Relaxed point defects in SiTeS (Cc)

Each is one defect in a periodic cell, named by the atoms that it adds and removes. Nearby atoms may have rearranged, and its site needn't be the most stable one. Unless it was free, the lattice is the bulk crystal's, which may come from another functional.

One interstitial Si atom (S16Si17Te16, charge +3, atomic moments summing to 0.6 μB), relaxed in r2SCAN+rVV10:
49
Lattice="-7.327 0 -9.3167 -8.3117 8.7945 -0.1913 8.3117 8.7945 0.1913" pbc="T T T"
Si -7.282 1.251 -9.29
Si -7.353 10.01 -9.275
Si -3.169 5.648 -9.127
S -9.609 5.738 -8.253
Te -5.321 14.236 -8.286
Te -9.594 9.815 -8.176
S -5.502 10.067 -8.173
S -5.519 1.408 -8.104
S -1.345 5.755 -7.981
Te -1.238 9.809 -8.01
Te -5.367 5.502 -7.925
Si -5.369 11.975 -7.153
Si -9.667 7.552 -7.064
Si -5.529 3.193 -6.902
Si -1.233 7.582 -6.874
Te -7.624 12.21 -6.05
S -7.9 7.467 -5.859
S -3.587 11.892 -5.942
Te -3.653 16.508 -5.84
S -3.736 3.004 -5.73
S 0.506 7.519 -5.612
Te 0.502 12.177 -5.636
Te -3.479 7.776 -5.533
Si -3.66 1.133 -4.663
Si -7.839 5.632 -4.733
Si 0.669 5.599 -4.658
Si -3.731 10.176 -4.704
Te -1.694 5.131 -3.758
S -6.01 5.782 -3.602
Te -5.965 9.933 -3.614
S -1.845 1.233 -3.496
S -1.966 10.239 -3.427
Te -1.763 14.27 -3.37
S 2.32 5.653 -3.318
Te 2.411 9.78 -3.317
Si -2.128 7.719 -2.933
Si -5.952 7.658 -2.567
Si -1.819 3.003 -2.299
Si 2.357 7.521 -2.254
Si -1.845 12.08 -2.183
S -4 7.482 -1.438
Te -4.099 3.38 -1.33
Te -8.108 7.796 -1.277
S -0.062 3.09 -1.103
S 0.007 11.794 -1.143
Te -4.112 12.205 -1.11
Te 0.037 7.665 -1.041
S 4.04 7.491 -0.939
Si -3.99 5.59 -0.186

One interstitial Si atom (S16Si17Te16, charge +1, atomic moments summing to 0.5 μB), loosely relaxed in r2SCAN+rVV10:
49
Lattice="-7.327 0 -9.3167 -8.3117 8.7945 -0.1913 8.3117 8.7945 0.1913" pbc="T T T"
Si -11.356 5.678 -9.375
Si -3.162 5.633 -9.17
Si -7.341 1.249 -9.145
S -9.499 5.737 -8.283
Te -9.537 9.793 -8.318
Te -5.423 5.45 -8.063
S -5.521 10.09 -8.143
S -5.545 1.378 -7.974
S -1.39 5.726 -7.956
Te -5.304 14.111 -8.038
Te -1.329 9.85 -7.942
Si -9.55 7.575 -7.164
Si -5.486 11.882 -6.96
Si -5.46 3.232 -6.892
Si -1.316 7.57 -6.854
Te -11.831 7.802 -6.096
S -7.833 7.466 -5.876
Te -7.749 12.177 -5.884
S -3.619 3.088 -5.755
S -3.706 11.715 -5.765
S 0.51 7.514 -5.728
Te -3.597 7.713 -5.72
Te 0.56 12.16 -5.615
Si -8.04 5.628 -4.807
Si -3.533 1.203 -4.69
Si 0.732 5.649 -4.67
Si -3.715 9.963 -4.539
Si -4.077 5.577 -3.631
S -1.753 1.278 -3.486
S 2.489 5.78 -3.454
Te -6.025 9.86 -3.531
Te -1.969 14.186 -3.528
Te 2.536 9.814 -3.377
S -1.949 10.094 -3.343
Te -1.317 5.434 -3.184
S -6.563 5.718 -3.223
Si -6.126 7.681 -2.372
Si -1.712 3.08 -2.322
Si 2.448 7.579 -2.252
Si -1.86 11.988 -2.3
S -4.05 7.192 -1.918
Te -4.023 3.46 -1.314
Te 0.173 7.822 -1.174
S -0.01 11.901 -1.194
Te -4.103 12.186 -1.14
S -0.01 3.028 -1.035
S 4.171 7.469 -0.978
Te 0.08 16.573 -0.849
Si 0.066 10.064 -0.07

S in place of one Si atom (S17Si15Te16, charge +2), loosely relaxed in r2SCAN+rVV10:
48
Lattice="-7.327 0 -9.3167 -8.3117 8.7945 -0.1913 8.3117 8.7945 0.1913" pbc="T T T"
Si -11.534 5.539 -9.411
Si -7.257 10.059 -9.251
Si -3.101 5.626 -9.203
S -5.504 1.464 -8.402
S -9.7 5.726 -8.316
Te -9.555 9.827 -8.251
Te -5.372 5.447 -8.145
S -5.517 10.227 -8.006
Te -5.437 14.257 -8.04
S -1.354 5.568 -7.932
Te -1.543 9.607 -7.758
Si -9.645 7.557 -7.187
Si -5.474 3.194 -7.052
Si -5.54 12.053 -6.859
Si -1.155 7.363 -6.8
S -7.797 7.458 -6.071
Te -3.514 8.177 -6.124
Te -7.753 3.323 -6
Te -11.888 7.749 -6.032
S -3.68 2.993 -5.912
Te -7.803 12.144 -5.77
S -3.783 12.007 -5.595
S 0.514 7.386 -5.526
Si -7.583 5.607 -5.022
Si -3.643 1.188 -4.712
Si -3.676 10.172 -4.49
Si 0.546 5.538 -4.395
S -5.747 5.702 -3.944
S -1.874 1.387 -3.508
Te -5.948 9.732 -3.492
S -1.79 10.246 -3.467
Te 2.435 9.777 -3.387
Te -1.716 5.499 -3.279
S 2.348 5.683 -3.255
Te -1.392 14.378 -3.332
Si -6.009 7.359 -2.612
Si -1.944 3.179 -2.332
Si 2.426 7.562 -2.198
Si -1.71 11.993 -2.206
Te -0.15 16.173 -1.596
Te -4.009 12.21 -1.258
S -0.14 3.231 -1.154
S -4.372 7.373 -1.235
Te 0.171 7.842 -1.073
S 0.073 11.903 -1.061
S 4.245 7.446 -1.034
Te 4.121 12.088 -1.02
S 0.026 1.4 -0.061

S in place of one Si atom (S17Si15Te16, charge +1, atomic moments summing to 0.6 μB), loosely relaxed in r2SCAN+rVV10:
48
Lattice="-7.327 0 -9.3167 -8.3117 8.7945 -0.1913 8.3117 8.7945 0.1913" pbc="T T T"
Si -11.516 5.563 -9.395
Si -3.126 5.634 -9.217
Si -7.256 10.021 -9.243
S -5.381 1.463 -8.318
S -9.69 5.739 -8.282
Te -9.547 9.813 -8.22
Te -5.388 5.455 -8.138
S -1.388 5.661 -7.969
Te -1.44 9.684 -7.988
S -5.502 10.152 -8.019
Te -5.425 14.211 -8.048
Si -9.643 7.558 -7.134
Si -5.455 3.216 -7.026
Si -1.3 7.512 -6.861
Si -5.504 11.987 -6.886
Te -7.766 3.326 -6.005
S -7.809 7.444 -5.999
Te -11.899 7.763 -5.998
S -3.682 3.04 -5.844
Te -7.781 12.163 -5.818
S 0.478 7.429 -5.674
Te -3.553 7.815 -5.744
S -3.741 11.915 -5.649
Si -7.633 5.586 -4.942
Si -3.652 1.213 -4.686
Si -3.614 10.05 -4.576
Si 0.499 5.61 -4.524
S -5.849 5.657 -3.79
S -1.879 1.383 -3.498
Te -5.886 9.744 -3.503
S -1.764 10.257 -3.481
Te -1.758 5.488 -3.391
Te 2.417 9.795 -3.383
S 2.277 5.712 -3.329
Te -1.43 14.383 -3.265
Si -6.028 7.406 -2.555
Si -1.86 3.204 -2.351
Si 2.371 7.563 -2.233
Si -1.737 11.984 -2.203
Te -0.153 16.282 -1.513
S 0.002 3.23 -1.301
Te -4.046 12.215 -1.273
S -4.37 7.409 -1.193
S 4.187 7.438 -1.078
Te 0.116 7.82 -1.109
S 0.037 11.882 -1.028
Te 4.205 12.132 -1.018
S 0.159 1.415 -0.066

Te in place of one Si atom (S16Si15Te17, charge +2), loosely relaxed in r2SCAN+rVV10:
48
Lattice="-7.327 0 -9.3167 -8.3117 8.7945 -0.1913 8.3117 8.7945 0.1913" pbc="T T T"
Si -11.583 5.584 -9.383
Si -7.242 10.078 -9.244
S -9.727 5.759 -8.32
Te -9.544 9.846 -8.255
Te -5.352 5.381 -8.192
S -5.283 1.324 -8.029
Te -1.338 9.697 -7.964
S -5.515 10.233 -7.987
Te -5.452 14.275 -7.959
S -1.362 5.641 -7.943
Si -9.628 7.584 -7.182
Si -5.347 3.194 -6.972
Si -1.267 7.472 -6.829
Si -5.545 12.046 -6.828
S -7.779 7.443 -6.076
Te -7.691 3.294 -6.04
Te -11.836 7.796 -5.96
Te -3.609 7.943 -5.957
Te -7.824 12.195 -5.753
S -3.604 3.109 -5.737
S 0.456 7.473 -5.587
S -3.783 11.949 -5.578
Si -7.591 5.568 -5.068
Si -3.593 1.243 -4.65
Si -3.666 10.052 -4.567
Si 0.523 5.632 -4.451
S -5.801 5.636 -3.926
Te -5.963 9.702 -3.532
S -1.812 10.139 -3.473
Te -1.472 14.243 -3.467
S -1.848 1.44 -3.411
Te 2.458 9.802 -3.384
Te -1.72 5.612 -3.266
S 2.333 5.738 -3.319
Si -6.063 7.324 -2.644
Si -2.018 3.289 -2.348
Si -1.73 11.905 -2.253
Si 2.437 7.585 -2.214
Te -0.219 15.941 -1.656
Te -4.023 12.199 -1.289
S -0.256 3.484 -1.158
S -4.48 7.417 -1.205
S 4.267 7.438 -1.078
S 0.06 11.89 -1.104
Te 0.213 7.838 -1.03
Te 4.051 12.163 -1.037
Te 0.145 1.202 -0.223
Si 4.249 5.624 0.077

Te in place of one Si atom (S16Si15Te17, charge +1, atomic moments summing to 0.6 μB), loosely relaxed in r2SCAN+rVV10:
48
Lattice="-7.327 0 -9.3167 -8.3117 8.7945 -0.1913 8.3117 8.7945 0.1913" pbc="T T T"
Si -11.572 5.62 -9.352
Si -7.282 10.029 -9.261
Te -5.333 5.295 -8.172
S -9.735 5.752 -8.248
Te -9.559 9.814 -8.219
Te -1.192 9.745 -8.147
S -1.34 5.666 -8.022
S -5.541 10.21 -8.023
Te -5.448 14.28 -7.946
S -5.269 1.153 -7.801
Si -9.612 7.569 -7.105
Si -1.261 7.535 -6.956
Si -5.331 3.108 -6.929
Si -5.549 12.025 -6.863
Te -7.682 3.288 -6
S -7.765 7.403 -6.016
Te -3.594 7.895 -6.02
Te -11.795 7.788 -5.842
Te -7.83 12.2 -5.79
S -3.615 3.117 -5.657
S 0.462 7.496 -5.696
S -3.76 11.897 -5.659
Si -7.657 5.542 -4.949
Si -3.573 1.258 -4.571
Si -3.639 10.007 -4.642
Si 0.456 5.672 -4.533
S -5.857 5.65 -3.809
Te -5.925 9.706 -3.586
Te -1.853 5.667 -3.493
S -1.819 10.079 -3.501
Te -1.557 14.17 -3.47
S 2.245 5.742 -3.353
S -1.847 1.514 -3.339
Te 2.454 9.805 -3.338
Si -6.044 7.382 -2.565
Si -2 3.422 -2.347
Si -1.745 11.88 -2.323
Si 2.379 7.566 -2.215
Te -0.113 16.136 -1.47
Te -4.036 12.148 -1.309
S -0.277 3.713 -1.216
S -4.407 7.449 -1.18
S 4.212 7.398 -1.093
S 0.026 11.83 -1.131
Te 0.158 7.779 -1.033
Te 4.061 12.223 -1.027
Te 0.345 1.225 -0.28
Si 4.241 5.575 0.047

Si in place of one S atom (S15Si17Te16, charge -2), loosely relaxed in r2SCAN+rVV10:
48
Lattice="-7.327 0 -9.3167 -8.3117 8.7945 -0.1913 8.3117 8.7945 0.1913" pbc="T T T"
Si -11.505 5.632 -9.409
Si -7.063 1.182 -9.27
Si -3.159 5.608 -9.217
Si -13.42 9.825 -8.378
Te -9.603 9.802 -8.263
S -9.728 5.74 -8.208
S -1.352 5.762 -8.059
Te -1.171 9.793 -8.078
S -5.58 10.178 -8.111
Te -5.438 14.275 -8.078
Te -5.313 5.434 -8.022
Si -5.352 2.98 -7.104
Si -9.612 7.582 -7.076
Si -5.528 12.014 -6.977
Si -1.331 7.607 -6.938
Te -7.662 3.373 -5.961
S -7.782 7.448 -5.969
Te -11.808 7.798 -5.864
Te -7.803 12.187 -5.88
Te -3.604 7.824 -5.833
S -3.727 11.884 -5.816
S 0.416 7.457 -5.678
S -3.699 3.15 -5.642
Si -7.769 5.586 -4.851
Si -3.635 10.04 -4.686
Si -3.61 1.298 -4.629
Si 0.451 5.629 -4.553
S -6.008 5.735 -3.625
Te -5.869 9.813 -3.557
S -1.847 10.176 -3.509
Te -1.709 14.218 -3.519
S -1.885 1.363 -3.364
Te -1.776 5.439 -3.424
S 2.244 5.729 -3.372
Te 2.423 9.793 -3.366
Si -6.026 7.545 -2.46
Si -1.812 12.011 -2.366
Si -1.804 3.204 -2.248
Si 2.347 7.564 -2.235
Te -8.302 7.799 -1.463
S -4.225 7.43 -1.267
Te -4.055 12.152 -1.216
S -0.036 3.076 -1.096
S 4.166 7.398 -1.115
Te 0.084 7.791 -1.115
S -0.039 11.878 -1.141
Te 4.194 12.189 -1.003
Si -0.011 10.043 -0.018

Si in place of one S atom (S15Si17Te16, charge -1, atomic moments summing to 0.4 μB), loosely relaxed in r2SCAN+rVV10:
48
Lattice="-7.327 0 -9.3167 -8.3117 8.7945 -0.1913 8.3117 8.7945 0.1913" pbc="T T T"
Si -7.12 1.169 -9.294
Si -3.144 5.62 -9.215
Si -13.324 10.012 -8.539
Te -9.585 9.828 -8.255
S -9.734 5.747 -8.209
S -5.565 10.172 -8.128
Te -5.439 14.247 -8.098
Te -5.331 5.433 -8.039
S -1.343 5.736 -8.049
Te -1.145 9.783 -8.029
Si -9.656 7.593 -7.097
Si -5.348 3.083 -7.02
Si -5.515 11.995 -6.98
Si -1.312 7.572 -6.913
Te -7.685 3.378 -5.966
Te -11.904 7.848 -5.951
S -7.864 7.471 -5.927
Te -7.781 12.179 -5.871
Te -3.592 7.802 -5.838
S -3.714 11.859 -5.819
S 0.435 7.446 -5.659
S -3.702 3.181 -5.58
Si -7.796 5.595 -4.834
Si -3.638 10.019 -4.691
Si -3.62 1.295 -4.605
Si 0.492 5.613 -4.534
S -6.019 5.729 -3.636
Te -5.879 9.803 -3.566
S -1.855 10.14 -3.507
Te -1.749 14.199 -3.543
S -1.873 1.334 -3.375
Te -1.732 5.425 -3.396
S 2.282 5.734 -3.355
Te 2.418 9.806 -3.341
Si -6.009 7.536 -2.467
Si -1.823 11.979 -2.379
Si -1.799 3.177 -2.259
Si 2.348 7.567 -2.217
Te -8.283 7.77 -1.445
S -4.214 7.411 -1.276
S -0.052 11.873 -1.163
Te -4.079 12.182 -1.249
S -0.026 3.054 -1.098
S 4.153 7.437 -1.066
Te 0.082 7.782 -1.105
Te 4.213 12.165 -1.005
Si -4.175 5.612 -0.101
Si 0 10.042 -0.024

Si in place of one Te atom (S16Si17Te15, charge -2), loosely relaxed in r2SCAN+rVV10:
48
Lattice="-7.327 0 -9.3167 -8.3117 8.7945 -0.1913 8.3117 8.7945 0.1913" pbc="T T T"
Si -11.478 5.635 -9.271
Si -7.381 1.251 -9.241
S -5.303 10.104 -8.498
Si -9.258 9.883 -8.252
Te -5.396 5.413 -8.151
S -9.644 5.834 -8.189
S -5.578 1.334 -8.068
S -1.389 5.805 -7.959
Te -1.327 9.892 -7.948
Te -5.425 14.134 -7.926
Si -9.43 7.784 -7.171
Si -5.684 11.694 -7.131
Si -5.441 3.193 -6.976
Si -1.343 7.641 -6.81
Te -8.163 11.531 -6.542
Te -11.71 7.87 -6.021
S -3.627 3.092 -5.833
Te -7.693 3.424 -5.844
S -7.745 7.473 -5.823
Te -3.665 7.753 -5.768
S -4.017 11.769 -5.726
S 0.373 7.582 -5.594
Si 0.794 5.461 -4.912
Si -3.571 1.263 -4.679
Si -7.8 5.659 -4.707
Si -3.766 9.956 -4.607
Te -1.497 5.372 -3.576
S 2.475 5.818 -3.508
S -1.939 10.127 -3.495
Te -1.791 14.188 -3.515
S -1.86 1.366 -3.389
S -6.087 5.739 -3.402
Te -5.969 9.819 -3.412
Te 2.517 9.848 -3.364
Si -1.77 3.259 -2.352
Si -6.056 7.578 -2.282
Si 2.425 7.558 -2.304
Si -1.788 11.953 -2.344
Te 0.14 7.725 -1.274
S 0.061 11.766 -1.321
Te -4.03 3.491 -1.23
Te -4.015 12.192 -1.158
S -0.044 3.073 -1.062
S -4.306 7.504 -1.047
S 4.171 7.497 -1.01
Te -0.021 16.582 -1.022
Si 0.071 9.935 -0.092
Si 4.21 5.661 0.096

Si in place of one Te atom (S16Si17Te15, charge -1, atomic moments summing to 0.4 μB), relaxed in r2SCAN+rVV10:
48
Lattice="-7.327 0 -9.3167 -8.3117 8.7945 -0.1913 8.3117 8.7945 0.1913" pbc="T T T"
Si -11.415 5.652 -9.39
Si -7.387 10.018 -9.251
S -9.647 5.825 -8.231
S -5.457 10.148 -8.24
S -5.552 1.324 -8.118
Te -5.396 5.381 -8.14
Te -5.364 14.204 -8.094
S -1.383 5.729 -8.037
Te -1.262 9.805 -8.028
Si -9.352 10.019 -7.979
Si -9.532 7.79 -7.212
Si -5.488 3.159 -6.98
Si -5.475 11.912 -7.044
Si -1.332 7.559 -6.903
Te -11.807 7.799 -6.027
Te -7.802 12.105 -6.03
Te -7.756 3.396 -5.892
S -7.809 7.477 -5.899
S -3.714 3.061 -5.787
Te -3.609 7.78 -5.818
S -3.737 11.847 -5.772
S 0.448 7.425 -5.716
Si -7.805 5.653 -4.786
Si -3.634 1.199 -4.694
Si -3.641 10.004 -4.664
Si 0.524 5.557 -4.622
Te -5.889 9.808 -3.552
S -1.864 1.345 -3.476
Te -1.726 5.404 -3.49
S -6.046 5.736 -3.539
S -1.86 10.118 -3.481
Te -1.746 14.183 -3.488
S 2.29 5.707 -3.416
Te 2.453 9.789 -3.345
Si -5.976 7.573 -2.416
Si -1.815 3.175 -2.347
Si -1.755 11.95 -2.327
Si 2.321 7.535 -2.244
Te -8.253 7.777 -1.33
Te -4.061 3.427 -1.226
S -4.196 7.486 -1.217
S 0.052 11.791 -1.224
Te -4.006 12.08 -1.167
S -0.037 3.052 -1.139
S 4.143 7.372 -1.094
Te 0.089 7.77 -1.092
Si 0.008 1.218 -0.01
Si 4.18 5.562 0.068
